Relaxed structures: Ac2FeN3

In Ac2FeN3, one Fe atom in 6 was replaced by Ti or Ru. All runs used one cell of 36 atoms, in which the atoms and the lattice relaxed.

Ac2FeN3 (Immm), spin-polarized, relaxed in r2SCAN:
{"group": "Immm", "cell": {"a": 3.858, "b": 3.91, "c": 13.069}, "sites": [["Ac", "4i", 0, 0, 0.3546], ["Fe", "2a", 0, 0, 0], ["N", "2d", 0, 0.5, 0], ["N", "4i", 0, 0, 0.1521]]}

Ac2FeN3 (Immm), spin-polarized, relaxed in PBEsol:
{"group": "Immm", "cell": {"a": 3.815, "b": 3.85, "c": 12.897}, "sites": [["Ac", "4i", 0, 0, 0.3552], ["Fe", "2a", 0, 0, 0], ["N", "2b", 0, 0.5, 0.5], ["N", "4i", 0, 0, 0.1531]]}

Ac2FeN3 (Immm), spin-polarized, relaxed in r2SCAN+rVV10:
{"group": "Immm", "cell": {"a": 3.848, "b": 3.895, "c": 13.025}, "sites": [["Ac", "4i", 0, 0, 0.3546], ["Fe", "2a", 0, 0, 0], ["N", "2d", 0, 0.5, 0], ["N", "4i", 0, 0, 0.1523]]}

Ti substituting for Fe in Ac2FeN3 (Immm), 1 in 6, spin-polarized, relaxed in r2SCAN:
{"group": "C2/m", "cell": {"a": 12.433, "b": 13.139, "c": 7.689, "beta": 108.0}, "sites": [["Ac", "4g", 0, 0.3564, 0], ["Ac", "4h", 0, 0.3544, 0.5], ["Ac", "8j", 0.1677, 0.1462, 0.3353], ["Ac", "8j", 0.1684, 0.1463, 0.8328], ["Fe", "2c", 0, 0, 0.5], ["Fe", "4i", 0.1642, 0.5, 0.8306], ["Fe", "4i", 0.1664, 0.5, 0.3348], ["N", "4g", 0, 0.1556, 0], ["N", "4h", 0, 0.1516, 0.5], ["N", "4i", 0.0026, 0.5, 0.2552], ["N", "4i", 0.1662, 0, 0.5831], ["N", "4i", 0.172, 0, 0.086], ["N", "8j", 0.1661, 0.3486, 0.8323], ["N", "8j", 0.167, 0.3485, 0.3344], ["Ti", "2a", 0, 0, 0]]}

Ti substituting for Fe in Ac2FeN3 (Immm), 1 in 6, spin-polarized, relaxed in PBEsol (doubtful):
{"group": "C2/m", "cell": {"a": 12.203, "b": 12.98, "c": 7.649, "beta": 108.25}, "sites": [["Ac", "4g", 0, 0.3572, 0], ["Ac", "4h", 0, 0.3543, 0.5], ["Ac", "8j", 0.1684, 0.1457, 0.3353], ["Ac", "8j", 0.1692, 0.1457, 0.8335], ["Fe", "2c", 0, 0, 0.5], ["Fe", "4i", 0.1615, 0.5, 0.8287], ["Fe", "4i", 0.1669, 0.5, 0.3355], ["N", "4g", 0, 0.157, 0], ["N", "4h", 0, 0.1518, 0.5], ["N", "4i", 0.0035, 0.5, 0.256], ["N", "4i", 0.1668, 0, 0.5831], ["N", "4i", 0.1738, 0, 0.0871], ["N", "8j", 0.1654, 0.3479, 0.8317], ["N", "8j", 0.1668, 0.3479, 0.3342], ["Ti", "2a", 0, 0, 0]]}

Ti substituting for Fe in Ac2FeN3 (Immm), 1 in 6, spin-polarized, relaxed in r2SCAN+rVV10:
{"group": "C2/m", "cell": {"a": 12.392, "b": 13.096, "c": 7.665, "beta": 108.0}, "sites": [["Ac", "4g", 0, 0.3565, 0], ["Ac", "4h", 0, 0.3543, 0.5], ["Ac", "8j", 0.1677, 0.1463, 0.3352], ["Ac", "8j", 0.1684, 0.1463, 0.8329], ["Fe", "2c", 0, 0, 0.5], ["Fe", "4i", 0.164, 0.5, 0.8304], ["Fe", "4i", 0.1665, 0.5, 0.3349], ["N", "4g", 0, 0.156, 0], ["N", "4h", 0, 0.1518, 0.5], ["N", "4i", 0.0026, 0.5, 0.2554], ["N", "4i", 0.1662, 0, 0.5831], ["N", "4i", 0.1721, 0, 0.086], ["N", "8j", 0.1661, 0.3484, 0.8323], ["N", "8j", 0.167, 0.3484, 0.3343], ["Ti", "2a", 0, 0, 0]]}

Ru substituting for Fe in Ac2FeN3 (Immm), 1 in 6, spin-polarized, relaxed in r2SCAN:
{"group": "C2/m", "cell": {"a": 12.256, "b": 13.166, "c": 7.765, "beta": 108.47}, "sites": [["Ac", "4g", 0, 0.3571, 0], ["Ac", "4h", 0, 0.3555, 0.5], ["Ac", "8j", 0.164, 0.1468, 0.333], ["Ac", "8j", 0.165, 0.1466, 0.8314], ["Fe", "2c", 0, 0, 0.5], ["Fe", "4i", 0.1656, 0.5, 0.8306], ["Fe", "4i", 0.169, 0.5, 0.3366], ["N", "4g", 0, 0.1668, 0], ["N", "4h", 0, 0.1536, 0.5], ["N", "4i", 0.0004, 0.5, 0.2575], ["N", "4i", 0.1656, 0, 0.5843], ["N", "4i", 0.1661, 0, 0.0823], ["N", "8j", 0.1684, 0.3484, 0.3356], ["N", "8j", 0.1707, 0.3505, 0.8341], ["Ru", "2a", 0, 0, 0]]}

Ru substituting for Fe in Ac2FeN3 (Immm), 1 in 6, spin-polarized, relaxed in r2SCAN+rVV10:
{"group": "C2/m", "cell": {"a": 12.217, "b": 13.116, "c": 7.741, "beta": 108.47}, "sites": [["Ac", "4g", 0, 0.3573, 0], ["Ac", "4h", 0, 0.3553, 0.5], ["Ac", "8j", 0.1641, 0.1467, 0.3331], ["Ac", "8j", 0.1651, 0.1466, 0.8314], ["Fe", "2c", 0, 0, 0.5], ["Fe", "4i", 0.1656, 0.5, 0.8305], ["Fe", "4i", 0.1689, 0.5, 0.3366], ["N", "4g", 0, 0.1666, 0], ["N", "4h", 0, 0.1537, 0.5], ["N", "4i", 0.0005, 0.5, 0.2575], ["N", "4i", 0.1657, 0, 0.5843], ["N", "4i", 0.1665, 0, 0.0825], ["N", "8j", 0.1683, 0.3481, 0.3355], ["N", "8j", 0.1705, 0.3502, 0.8341], ["Ru", "2a", 0, 0, 0]]}
